Relaxed surfaces of La17Se24 (I-4)

Miller indices refer to the conventional cell with roughly a = 9.1 Å, c = 27.3 Å. A slab's termination, or an adsorbate's site, needn't be the most stable one. Unless it was free, the lattice is the bulk crystal's, which may come from another functional.

A (001) slab with H added as an adsorbate (HLa17Se24), relaxed in RPBE with the first 30 atoms held:
42
Lattice="9.2107 0 0 0 9.2107 0 0 0 28.5591" pbc="T T F"
Se 8.643 2.916 6.7
Se 0.568 6.295 6.7
La 2.155 3.825 7.343
La 7.055 5.386 7.343
Se 5.134 2.897 7.883
Se 4.077 6.314 7.883
La 4.605 0 8.733
Se 1.74 0.783 8.916
Se 7.47 8.428 8.916
La 8.086 2.126 9.435
La 1.125 7.085 9.435
Se 1.623 4.062 10.247
Se 7.588 5.149 10.247
La 4.605 4.605 10.652
Se 5.279 1.637 11.24
Se 3.932 7.574 11.24
La 2.283 1.265 11.916
La 6.928 7.946 11.916
Se 8.541 1.617 12.552
Se 0.67 7.593 12.552
La 0 4.605 13.03
Se 2.988 3.936 13.507
Se 6.223 5.275 13.507
La 5.87 2.322 14.143
La 3.341 6.888 14.143
Se 2.968 0.674 14.819
Se 6.242 8.537 14.819
La 0 0 15.407
Se 8.667 2.983 15.812
Se 0.543 6.228 15.812
La 6.721 5.799 16.628
La 2.378 3.484 16.696
Se 5.335 2.985 16.998
Se 3.823 6.46 17.161
La 4.728 0.149 17.626
Se 7.619 8.509 18.003
Se 1.673 0.562 18.169
La 8.077 2.366 18.744
La 0.818 6.758 18.731
H 5.999 1.285 19.272
Se 7.478 5.201 19.338
Se 1.572 4.015 19.375

A (001) slab with H added as an adsorbate (HLa17Se24), relaxed in RPBE with the first 30 atoms held:
42
Lattice="9.2107 0 0 0 9.2107 0 0 0 28.5591" pbc="T T F"
Se 8.643 2.916 6.7
Se 0.568 6.295 6.7
La 2.155 3.825 7.343
La 7.055 5.386 7.343
Se 5.134 2.897 7.883
Se 4.077 6.314 7.883
La 4.605 0 8.733
Se 1.74 0.783 8.916
Se 7.47 8.428 8.916
La 8.086 2.126 9.435
La 1.125 7.085 9.435
Se 1.623 4.062 10.247
Se 7.588 5.149 10.247
La 4.605 4.605 10.652
Se 5.279 1.637 11.24
Se 3.932 7.574 11.24
La 2.283 1.265 11.916
La 6.928 7.946 11.916
Se 8.541 1.617 12.552
Se 0.67 7.593 12.552
La 0 4.605 13.03
Se 2.988 3.936 13.507
Se 6.223 5.275 13.507
La 5.87 2.322 14.143
La 3.341 6.888 14.143
Se 2.968 0.674 14.819
Se 6.242 8.537 14.819
La 0 0 15.407
Se 8.667 2.983 15.812
Se 0.543 6.228 15.812
La 2.416 3.581 16.685
La 6.808 5.708 16.667
Se 5.339 2.848 17.088
Se 3.893 6.349 17.069
La 4.537 0.005 17.366
Se 1.642 0.59 18.06
Se 7.426 8.679 18.163
La 8.422 2.41 18.803
La 0.597 6.832 19.202
Se 1.621 4.023 19.387
Se 7.356 5.064 19.414
H 1.069 7.749 21.045

A (001) slab with N added as an adsorbate (La17NSe24), relaxed in RPBE with the first 30 atoms held:
42
Lattice="9.2107 0 0 0 9.2107 0 0 0 28.5591" pbc="T T F"
Se 8.643 2.916 6.7
Se 0.568 6.295 6.7
La 2.155 3.825 7.343
La 7.055 5.386 7.343
Se 5.134 2.897 7.883
Se 4.077 6.314 7.883
La 4.605 0 8.733
Se 1.74 0.783 8.916
Se 7.47 8.428 8.916
La 8.086 2.126 9.435
La 1.125 7.085 9.435
Se 1.623 4.062 10.247
Se 7.588 5.149 10.247
La 4.605 4.605 10.652
Se 5.279 1.637 11.24
Se 3.932 7.574 11.24
La 2.283 1.265 11.916
La 6.928 7.946 11.916
Se 8.541 1.617 12.552
Se 0.67 7.593 12.552
La 0 4.605 13.03
Se 2.988 3.936 13.507
Se 6.223 5.275 13.507
La 5.87 2.322 14.143
La 3.341 6.888 14.143
Se 2.968 0.674 14.819
Se 6.242 8.537 14.819
La 0 0 15.407
Se 8.667 2.983 15.812
Se 0.543 6.228 15.812
La 6.719 5.768 16.566
La 2.567 3.242 16.96
Se 5.541 2.945 17.058
Se 3.81 6.335 17.171
La 4.642 0.009 17.451
N 3.093 1.378 18.202
Se 7.635 8.754 18.179
Se 1.39 0.543 18.263
La 8.219 2.576 18.742
La 0.749 6.662 18.755
Se 7.379 5.326 19.344
Se 1.478 4.018 19.601

A (001) slab with N added as an adsorbate (La17NSe24), relaxed in RPBE with the first 30 atoms held:
42
Lattice="9.2107 0 0 0 9.2107 0 0 0 28.5591" pbc="T T F"
Se 8.643 2.916 6.7
Se 0.568 6.295 6.7
La 2.155 3.825 7.343
La 7.055 5.386 7.343
Se 5.134 2.897 7.883
Se 4.077 6.314 7.883
La 4.605 0 8.733
Se 1.74 0.783 8.916
Se 7.47 8.428 8.916
La 8.086 2.126 9.435
La 1.125 7.085 9.435
Se 1.623 4.062 10.247
Se 7.588 5.149 10.247
La 4.605 4.605 10.652
Se 5.279 1.637 11.24
Se 3.932 7.574 11.24
La 2.283 1.265 11.916
La 6.928 7.946 11.916
Se 8.541 1.617 12.552
Se 0.67 7.593 12.552
La 0 4.605 13.03
Se 2.988 3.936 13.507
Se 6.223 5.275 13.507
La 5.87 2.322 14.143
La 3.341 6.888 14.143
Se 2.968 0.674 14.819
Se 6.242 8.537 14.819
La 0 0 15.407
Se 8.667 2.983 15.812
Se 0.543 6.228 15.812
La 2.417 3.389 16.694
La 6.895 5.719 16.683
Se 5.372 2.803 17.085
Se 3.964 6.067 17.099
La 4.443 9.031 17.468
Se 1.534 0.784 18.081
Se 7.491 8.674 18.127
N 3.139 7.329 18.236
La 8.314 2.472 18.755
La 0.941 6.929 18.841
Se 1.619 4.067 19.368
Se 7.469 5.179 19.401

A (001) slab with N added as an adsorbate (La17NSe24), relaxed in RPBE with the first 30 atoms held:
42
Lattice="9.2107 0 0 0 9.2107 0 0 0 28.5591" pbc="T T F"
Se 8.643 2.916 6.7
Se 0.568 6.295 6.7
La 2.155 3.825 7.343
La 7.055 5.386 7.343
Se 5.134 2.897 7.883
Se 4.077 6.314 7.883
La 4.605 0 8.733
Se 1.74 0.783 8.916
Se 7.47 8.428 8.916
La 8.086 2.126 9.435
La 1.125 7.085 9.435
Se 1.623 4.062 10.247
Se 7.588 5.149 10.247
La 4.605 4.605 10.652
Se 5.279 1.637 11.24
Se 3.932 7.574 11.24
La 2.283 1.265 11.916
La 6.928 7.946 11.916
Se 8.541 1.617 12.552
Se 0.67 7.593 12.552
La 0 4.605 13.03
Se 2.988 3.936 13.507
Se 6.223 5.275 13.507
La 5.87 2.322 14.143
La 3.341 6.888 14.143
Se 2.968 0.674 14.819
Se 6.242 8.537 14.819
La 0 0 15.407
Se 8.667 2.983 15.812
Se 0.543 6.228 15.812
La 2.454 3.511 16.656
La 6.777 5.704 16.66
Se 5.367 2.872 17.076
Se 3.871 6.364 17.12
La 4.676 0.02 17.377
Se 7.585 8.657 18.116
Se 1.824 0.584 18.192
N 1.281 4.174 18.504
La 8.751 2.633 18.927
La 0.811 6.465 18.864
Se 7.394 5.18 19.437
Se 1.757 4.084 20.378

A (001) slab (La17Se24), relaxed in RPBE with the first 30 atoms held:
41
Lattice="9.2107 0 0 0 9.2107 0 0 0 28.5591" pbc="T T F"
Se 8.643 2.916 6.7
Se 0.568 6.295 6.7
La 2.155 3.825 7.343
La 7.055 5.386 7.343
Se 5.134 2.897 7.883
Se 4.077 6.314 7.883
La 4.605 0 8.733
Se 1.74 0.783 8.916
Se 7.47 8.428 8.916
La 8.086 2.126 9.435
La 1.125 7.085 9.435
Se 1.623 4.062 10.247
Se 7.588 5.149 10.247
La 4.605 4.605 10.652
Se 5.279 1.637 11.24
Se 3.932 7.574 11.24
La 2.283 1.265 11.916
La 6.928 7.946 11.916
Se 8.541 1.617 12.552
Se 0.67 7.593 12.552
La 0 4.605 13.03
Se 2.988 3.936 13.507
Se 6.223 5.275 13.507
La 5.87 2.322 14.143
La 3.341 6.888 14.143
Se 2.968 0.674 14.819
Se 6.242 8.537 14.819
La 0 0 15.407
Se 8.667 2.983 15.812
Se 0.543 6.228 15.812
La 2.48 3.486 16.62
La 6.733 5.73 16.621
Se 5.387 2.864 17.142
Se 3.823 6.343 17.144
La 4.604 9.209 17.329
Se 1.708 0.52 18.18
Se 7.499 8.682 18.179
La 8.431 2.446 18.718
La 0.779 6.756 18.719
Se 1.689 4.031 19.359
Se 7.521 5.171 19.358
